Relaxed point defects in Cd2SiP4O14 (C2/c)

Each is one defect in a periodic cell, named by the atoms that it adds and removes. Nearby atoms may have rearranged, and its site needn't be the most stable one. Unless it was free, the lattice is the bulk crystal's, which may come from another functional.

Te in place of one Cd atom (Cd11O84P24Si6Te), relaxed in HSE06:
126
Lattice="8.6604 -7.7571 -0.0066 8.6604 7.7571 -0.0066 -2.8938 0 12.2062" pbc="T T T"
O 1.628 -1.075 0.061
O 10.131 -3.646 0.152
O 10.18 1.468 0.182
O 5.02 -2.62 0.574
O 13.749 -0.044 0.587
O 5.043 2.465 0.615
P 6.07 -1.661 1.038
P 14.808 0.926 1.018
P 6.134 3.408 1.086
O 10.473 -5.817 1.374
O 10.63 -0.684 1.433
O 10.643 4.547 1.391
P 1.692 -1.769 1.471
Te 3.721 0.833 1.502
O 14.393 2.243 1.543
P 10.255 -4.35 1.564
Cd 12.537 -1.78 1.58
O 5.593 -0.342 1.559
P 10.334 0.754 1.592
Cd 12.515 3.4 1.618
O 5.707 4.718 1.607
O 8.922 6.208 2.034
O 8.817 -4.137 2.107
O 6.971 -2.289 2.129
O 15.753 0.265 2.051
O 7.028 2.676 2.104
O 8.901 0.931 2.171
O 2.673 -0.935 2.311
O 11.29 -3.626 2.376
O 11.323 1.569 2.392
Si 7.968 7.085 3.003
Si 7.879 -3.233 3.056
Si 7.985 1.873 3.108
O 13.264 -0.949 3.6
O 4.545 -3.552 3.697
O 6.963 -4.21 3.944
O 8.858 2.954 3.903
O 7.021 6.142 3.903
O 8.757 -2.337 4.034
O 0.164 0.243 3.997
O 4.916 1.881 4.022
O 7.2 0.94 4.162
Cd 12 0.837 4.446
P 5.521 -4.366 4.514
Cd 3.424 -1.65 4.516
P 14.223 -1.75 4.45
O 10.155 -0.38 4.515
O 1.503 2.244 4.522
Cd 3.4 3.385 4.517
O 10.215 4.906 4.513
O 5.304 -0.559 4.695
P 5.727 0.865 4.717
O 13.881 1.956 4.672
O 5.246 4.589 4.672
P 9.761 3.586 5
P 9.723 -1.682 5.06
P 1.069 0.934 5.051
O 10.775 -2.662 5.489
O 2.12 -0.025 5.52
O 10.792 2.596 5.452
O 14.35 -0.999 5.846
O 5.695 -3.651 5.921
O 0.034 1.154 6.249
O 5.917 1.349 6.227
O 8.717 3.768 6.191
O 8.728 -1.466 6.286
O 12.176 0.019 6.587
O 3.62 -2.508 6.7
O 3.758 2.604 6.751
P 4.687 -3.461 7.146
P 13.314 -0.843 7.051
P 4.748 1.607 7.283
O 9.153 -4.457 7.521
O 12.974 -2.154 7.641
O 0.404 -1.909 7.596
O 9.186 0.67 7.556
O 4.268 -4.779 7.661
Cd 11.13 -3.432 7.701
Cd 2.351 -0.852 7.742
P 8.894 -0.77 7.704
O 4.234 0.296 7.736
P 0.244 1.848 7.668
Cd 11.073 1.781 7.659
P 8.815 4.388 7.652
O 14.167 0 8.015
O 7.36 4.107 8.145
O 5.623 -2.788 8.176
O 7.514 -6.156 8.318
O 7.45 -0.94 8.271
O 1.306 1.079 8.403
O 5.555 2.244 8.438
O 9.828 3.59 8.439
O 9.884 -1.584 8.504
Si 6.453 -7.077 9.103
Si 6.5 -1.887 9.159
Si 6.494 3.273 9.222
O 3.17 -1.675 9.796
O 11.809 0.998 9.753
O 3.102 3.586 9.825
O -1.567 -0.528 9.949
O 5.579 -6.118 10.068
O 7.379 -2.866 10.071
O 5.571 -0.986 10.124
O 5.543 4.219 10.122
O 7.428 2.386 10.161
O 8.379 5.144 10.549
Cd 1.842 -3.427 10.56
P 4.098 -0.814 10.612
Cd 10.598 -0.826 10.573
Cd 1.839 1.647 10.582
P 12.773 1.818 10.579
O 8.694 -4.851 10.707
O 3.792 -4.504 10.735
O 8.718 0.34 10.655
O 3.774 0.621 10.744
P 4.087 4.359 10.664
O 0.754 -0.353 10.83
O 12.457 -1.964 10.873
P -0.471 -1.17 10.856
P 8.28 -3.506 11.152
P 8.32 1.659 11.185
O 9.345 -2.548 11.592
O 9.411 2.579 11.648
O 12.914 1.116 11.999
O 4.221 -1.455 12.073
O 4.231 3.597 12.064

Te in place of one Cd atom (Cd11O84P24Si6Te, charge -1, atomic moments summing to 0.6 μB), loosely relaxed in HSE06:
126
Lattice="8.6604 -7.7571 -0.0066 8.6604 7.7571 -0.0066 -2.8938 0 12.2062" pbc="T T T"
O 10.058 -3.513 0.106
O 10.127 6.328 0.09
O 10.172 1.503 0.153
O 5.342 -2.862 0.57
O 13.787 -0.191 0.638
P 6.191 -1.708 0.959
Te 3.758 0.82 1.137
P 14.793 0.83 1.095
O 10.562 -5.723 1.178
O 5.541 -0.403 1.304
O 10.549 -0.641 1.421
P 6.649 4.244 1.392
O 9.987 4.152 1.362
P 10.21 -4.3 1.475
P 10.32 5.583 1.513
Cd 12.434 -1.753 1.636
P 10.292 0.809 1.567
O 14.258 2.116 1.581
Cd 12.429 3.475 1.632
O 5.189 4.297 1.586
O 7.389 5.531 1.622
O 8.751 -4.186 2.013
O 3.073 -1.957 2.007
O 7.112 -2.113 2.148
O 15.779 0.238 2.12
O 8.837 1.023 2.098
O 7.232 3.097 2.248
O 11.138 -3.564 2.392
O 11.292 1.576 2.401
O 9.435 6.493 2.397
Si 7.887 6.774 2.9
Si 7.903 -3.23 3.012
Si 7.988 1.967 3.095
O 4.53 -3.665 3.72
O 13.255 -1.034 3.682
O 4.537 1.679 3.792
O 6.961 -4.19 3.881
O 6.948 1.028 3.88
O 8.822 -2.414 4.025
O 6.963 5.921 3.993
O -0.179 0.043 4.165
O 8.938 2.635 4.18
Cd 3.393 -1.682 4.311
O 10.321 4.68 4.322
O 1.312 2.051 4.434
P 5.557 -4.417 4.517
O 10.222 -0.43 4.483
Cd 12.086 0.797 4.464
P 5.537 0.875 4.55
Cd 3.193 3.29 4.503
P 5.516 5.862 4.535
O 5.258 -0.581 4.678
O 13.989 1.898 4.728
O 5.095 4.464 4.732
P 9.753 -1.711 5.046
P 0.885 0.742 5.001
P 9.922 3.461 5.04
O 2.019 -0.183 5.401
O 10.773 -2.695 5.532
O 10.995 2.542 5.543
O 5.74 -3.66 5.906
O 14.341 -1.156 5.933
O 5.792 1.54 5.972
O 8.736 -1.436 6.244
O 8.975 3.834 6.237
O 0.063 1.008 6.366
O 3.635 -2.484 6.601
O 12.298 0.058 6.692
O 3.663 2.658 6.738
P 4.724 -3.381 7.105
P 13.343 -0.919 7.142
P 4.799 1.783 7.222
O 9.295 0.716 7.445
O 9.161 -4.549 7.527
Cd 2.495 -0.736 7.636
P 8.943 -0.702 7.643
O 4.334 -4.657 7.742
O 12.895 -2.2 7.72
O 0.55 -1.865 7.707
O 4.373 0.443 7.716
P 0.25 1.763 7.734
Cd 11.176 1.823 7.74
P 8.927 4.437 7.689
Cd 11.071 -3.463 7.756
O 7.437 4.13 7.981
O 5.648 -2.587 8.063
O 14.295 -0.222 8.15
O 7.501 -0.79 8.226
O 5.682 2.506 8.226
O 7.494 -6.182 8.363
O 9.886 -1.539 8.469
O 1.265 1.02 8.578
O 9.862 3.614 8.559
Si 6.522 -1.733 9.084
Si 6.505 -7.138 9.189
Si 6.573 3.536 9.26
O 3.287 -1.595 9.718
O 11.816 1.012 9.796
O 7.341 -2.761 9.999
O 2.819 3.606 9.979
O 5.247 4.066 10.037
O 5.588 -6.21 10.132
O 5.638 -0.807 10.066
O -1.344 -0.398 10.137
O 7.304 2.34 10.087
O 7.465 4.847 10.268
Cd 1.997 -3.356 10.557
Cd 10.552 -0.782 10.582
P 4.166 -0.726 10.575
O 8.629 -4.741 10.681
O 8.819 0.518 10.651
P 12.796 1.783 10.651
P 3.913 4.371 10.686
O 3.879 -4.526 10.784
O 12.383 -1.924 10.805
O 3.759 0.68 10.771
Cd 1.781 1.695 10.753
P -0.757 -1.624 10.886
O 0.716 -1.488 10.982
P 8.217 -3.391 11.108
P 8.271 1.796 11.147
O 9.262 -2.426 11.566
O 9.255 2.839 11.616
O 4.342 -1.441 12.001
O 12.89 1.078 12.061
O 4.088 3.725 12.139

Te in place of one Cd atom (Cd11O84P24Si6Te, charge -2), loosely relaxed in HSE06:
126
Lattice="8.6604 -7.7571 -0.0066 8.6604 7.7571 -0.0066 -2.8938 0 12.2062" pbc="T T T"
O 10.026 -3.431 0.078
O 10.158 6.266 0.086
O 10.176 1.503 0.175
O 5.388 -2.834 0.574
O 13.778 -0.193 0.644
P 6.196 -1.64 0.957
Te 3.709 0.96 1.039
O 10.396 -5.701 1.058
P 14.795 0.818 1.097
O 5.561 -0.348 1.3
P 10.147 -4.284 1.417
O 9.98 4.136 1.396
P 6.642 4.265 1.401
O 10.531 -0.629 1.455
P 10.343 5.564 1.526
Cd 12.393 -1.757 1.634
P 10.288 0.824 1.594
O 14.27 2.111 1.58
Cd 12.466 3.501 1.632
O 5.201 4.386 1.647
O 7.437 5.529 1.607
O 8.698 -4.133 1.977
O 3.092 -2.015 2.041
O 15.778 0.226 2.121
O 8.833 1.041 2.119
O 7.12 -2.047 2.155
O 7.213 3.108 2.251
O 11.102 -3.597 2.351
O 11.298 1.588 2.416
O 9.461 6.497 2.394
Si 7.903 6.756 2.882
Si 7.891 -3.179 2.999
Si 7.968 1.986 3.104
O 4.524 -3.667 3.747
O 13.254 -1.029 3.682
O 6.963 -4.141 3.887
O 6.936 1.057 3.903
O 8.845 -2.399 4.009
O 4.456 1.511 3.996
O 6.959 5.905 3.97
O -0.179 0.02 4.16
O 8.944 2.668 4.16
Cd 3.435 -1.629 4.292
O 1.294 2.042 4.437
Cd 3.204 3.243 4.428
O 10.329 4.715 4.373
P 5.57 -4.399 4.531
O 10.269 -0.443 4.493
Cd 12.114 0.814 4.463
P 5.514 5.849 4.516
P 5.574 0.798 4.645
O 14.024 1.911 4.738
O 5.086 4.451 4.702
O 5.398 -0.678 4.773
P 9.782 -1.724 5.038
P 0.879 0.726 4.995
P 9.924 3.474 5.044
O 2.017 -0.191 5.402
O 10.786 -2.727 5.517
O 10.997 2.543 5.533
O 5.749 -3.652 5.925
O 14.349 -1.187 5.924
O 5.874 1.484 6.054
O 8.757 -1.441 6.229
O 8.966 3.797 6.249
O 0.045 0.981 6.356
O 3.634 -2.472 6.598
O 12.335 0.073 6.688
O 3.716 2.657 6.732
P 4.727 -3.354 7.113
P 13.355 -0.932 7.134
P 4.822 1.764 7.246
O 9.334 0.715 7.418
O 9.144 -4.565 7.488
P 8.955 -0.696 7.621
Cd 11.072 -3.507 7.744
O 12.875 -2.204 7.706
O 0.532 -1.889 7.693
Cd 2.475 -0.745 7.653
O 4.356 0.427 7.715
P 0.246 1.748 7.718
Cd 11.196 1.835 7.734
P 8.917 4.411 7.698
O 4.337 -4.626 7.762
O 7.431 4.098 7.996
O 5.648 -2.551 8.064
O 14.321 -0.262 8.146
O 7.499 -0.742 8.175
O 5.687 2.469 8.275
O 7.498 -6.208 8.362
O 9.873 -1.542 8.463
O 1.274 1.023 8.554
O 9.864 3.602 8.569
Si 6.512 -1.655 9.06
Si 6.53 -7.181 9.194
Si 6.56 3.532 9.296
O 3.305 -1.584 9.712
O 11.82 1.005 9.792
O 7.351 -2.632 9.996
O 5.633 -0.728 10.035
O 2.761 3.623 9.98
O 5.193 4.023 10.037
O 5.6 -6.264 10.133
O -1.321 -0.445 10.133
O 7.299 2.329 10.115
O 7.38 4.815 10.271
O 8.557 -4.67 10.597
Cd 2.066 -3.381 10.568
Cd 10.544 -0.792 10.577
P 4.161 -0.68 10.562
O 8.82 0.515 10.668
O 3.74 0.72 10.727
P 12.816 1.753 10.651
P 3.869 4.363 10.684
O 3.924 -4.553 10.786
O 12.374 -1.924 10.795
Cd 1.695 1.678 10.815
O 0.72 -1.632 10.901
P 7.907 6.076 10.875
P 8.192 -3.336 11.087
P 8.273 1.794 11.168
O 9.266 -2.413 11.575
O 9.263 2.834 11.631
O 4.356 -1.394 11.984
O 12.891 1.049 12.059
O 4.036 3.736 12.148
